Relaxed structures: Sr5Ga5Bi

In Sr5Ga5Bi, one Bi atom in 4 was replaced by In or Pb. All runs used one cell of 44 atoms, in which the atoms and the lattice relaxed.

Sr5Ga5Bi (P-6m2), relaxed in HSE06:
{"group": "P-6m2", "cell": {"a": 5.823, "c": 10.597}, "sites": [["Bi", "1c", "1/3", "2/3", 0], ["Ga", "2i", "2/3", "1/3", 0.31], ["Ga", "3k", 0.3141, 0.1571, 0.5], ["Sr", "1e", "2/3", "1/3", 0], ["Sr", "2g", 0, 0, 0.2157], ["Sr", "2h", "1/3", "2/3", 0.3311]]}

In substituting for Bi in Sr5Ga5Bi (P-6m2), 1 in 4, relaxed in r2SCAN:
{"group": "P-6m2", "cell": {"a": 11.582, "c": 10.545}, "sites": [["Bi", "3j", 0.1652, 0.3305, 0], ["Ga", "2h", "1/3", "2/3", 0.3104], ["Ga", "3k", 0.1558, 0.0779, 0.5], ["Ga", "3k", 0.1573, 0.5786, 0.5], ["Ga", "6m", 0.4201, 0.0767, 0.5], ["Ga", "6n", 0.3325, 0.1662, 0.312], ["In", "1e", "2/3", "1/3", 0], ["Sr", "1c", "1/3", "2/3", 0], ["Sr", "2g", 0, 0, 0.2109], ["Sr", "2i", "2/3", "1/3", 0.3326], ["Sr", "3j", 0.3403, 0.1702, 0], ["Sr", "6n", 0.1671, 0.3341, 0.3314], ["Sr", "6n", 0.5021, 0.0041, 0.2096]]}

In substituting for Bi in Sr5Ga5Bi (P-6m2), 1 in 4, relaxed in PBEsol:
{"group": "P-6m2", "cell": {"a": 11.47, "c": 10.42}, "sites": [["Bi", "3j", 0.1654, 0.3308, 0], ["Ga", "2h", "1/3", "2/3", 0.3081], ["Ga", "3k", 0.1565, 0.0783, 0.5], ["Ga", "3k", 0.1574, 0.5787, 0.5], ["Ga", "6m", 0.4204, 0.0776, 0.5], ["Ga", "6n", 0.3328, 0.1664, 0.3089], ["In", "1e", "2/3", "1/3", 0], ["Sr", "1c", "1/3", "2/3", 0], ["Sr", "2g", 0, 0, 0.2091], ["Sr", "2i", "2/3", "1/3", 0.332], ["Sr", "3j", 0.3393, 0.1697, 0], ["Sr", "6n", 0.1669, 0.3338, 0.3314], ["Sr", "6n", 0.5016, 0.0031, 0.2078]]}

In substituting for Bi in Sr5Ga5Bi (P-6m2), 1 in 4, relaxed in HSE06:
{"group": "P-6m2", "cell": {"a": 11.638, "c": 10.591}, "sites": [["Bi", "3j", 0.1652, 0.3304, 0], ["Ga", "2h", "1/3", "2/3", 0.3095], ["Ga", "3k", 0.1564, 0.0782, 0.5], ["Ga", "3k", 0.1576, 0.5788, 0.5], ["Ga", "6m", 0.4196, 0.0768, 0.5], ["Ga", "6n", 0.3324, 0.1662, 0.3109], ["In", "1e", "2/3", "1/3", 0], ["Sr", "1c", "1/3", "2/3", 0], ["Sr", "2g", 0, 0, 0.2098], ["Sr", "2i", "2/3", "1/3", 0.3327], ["Sr", "3j", 0.3398, 0.1699, 0], ["Sr", "6n", 0.1671, 0.3341, 0.3311], ["Sr", "6n", 0.502, 0.0041, 0.208]]}

Pb substituting for Bi in Sr5Ga5Bi (P-6m2), 1 in 4, relaxed in r2SCAN:
{"group": "P-6m2", "cell": {"a": 11.577, "c": 10.552}, "sites": [["Bi", "3j", 0.166, 0.332, 0], ["Ga", "2h", "1/3", "2/3", 0.3102], ["Ga", "3k", 0.156, 0.078, 0.5], ["Ga", "3k", 0.1573, 0.5787, 0.5], ["Ga", "6m", 0.4209, 0.0778, 0.5], ["Ga", "6n", 0.3321, 0.166, 0.3116], ["Pb", "1e", "2/3", "1/3", 0], ["Sr", "1c", "1/3", "2/3", 0], ["Sr", "2g", 0, 0, 0.2137], ["Sr", "2i", "2/3", "1/3", 0.3317], ["Sr", "3j", 0.3378, 0.1689, 0], ["Sr", "6n", 0.1669, 0.3337, 0.3313], ["Sr", "6n", 0.5014, 0.0029, 0.2129]]}

Pb substituting for Bi in Sr5Ga5Bi (P-6m2), 1 in 4, relaxed in PBEsol:
{"group": "P-6m2", "cell": {"a": 11.464, "c": 10.433}, "sites": [["Bi", "3j", 0.0011, 0.5006, 0], ["Ga", "2i", "2/3", "1/3", 0.308], ["Ga", "3k", 0.255, 0.51, 0.5], ["Ga", "3k", 0.491, 0.2455, 0.5], ["Ga", "6m", 0.2551, 0.0092, 0.5], ["Ga", "6n", 0.1672, 0.3344, 0.3087], ["Pb", "1a", 0, 0, 0], ["Sr", "1e", "2/3", "1/3", 0], ["Sr", "2g", 0, 0, 0.3316], ["Sr", "2h", "1/3", "2/3", 0.2112], ["Sr", "3j", 0.1648, 0.3296, 0], ["Sr", "6n", 0.331, 0.1655, 0.2105], ["Sr", "6n", 0.5001, 0.0002, 0.3312]]}

Pb substituting for Bi in Sr5Ga5Bi (P-6m2), 1 in 4, relaxed in HSE06:
{"group": "P-6m2", "cell": {"a": 11.632, "c": 10.597}, "sites": [["Bi", "3j", 0.166, 0.332, 0], ["Ga", "2h", "1/3", "2/3", 0.3094], ["Ga", "3k", 0.1564, 0.0782, 0.5], ["Ga", "3k", 0.1576, 0.5788, 0.5], ["Ga", "6m", 0.4206, 0.0779, 0.5], ["Ga", "6n", 0.332, 0.166, 0.3106], ["Pb", "1e", "2/3", "1/3", 0], ["Sr", "1c", "1/3", "2/3", 0], ["Sr", "2g", 0, 0, 0.2122], ["Sr", "2i", "2/3", "1/3", 0.3317], ["Sr", "3j", 0.3374, 0.1687, 0], ["Sr", "6n", 0.1669, 0.3337, 0.331], ["Sr", "6n", 0.5014, 0.0027, 0.2113]]}
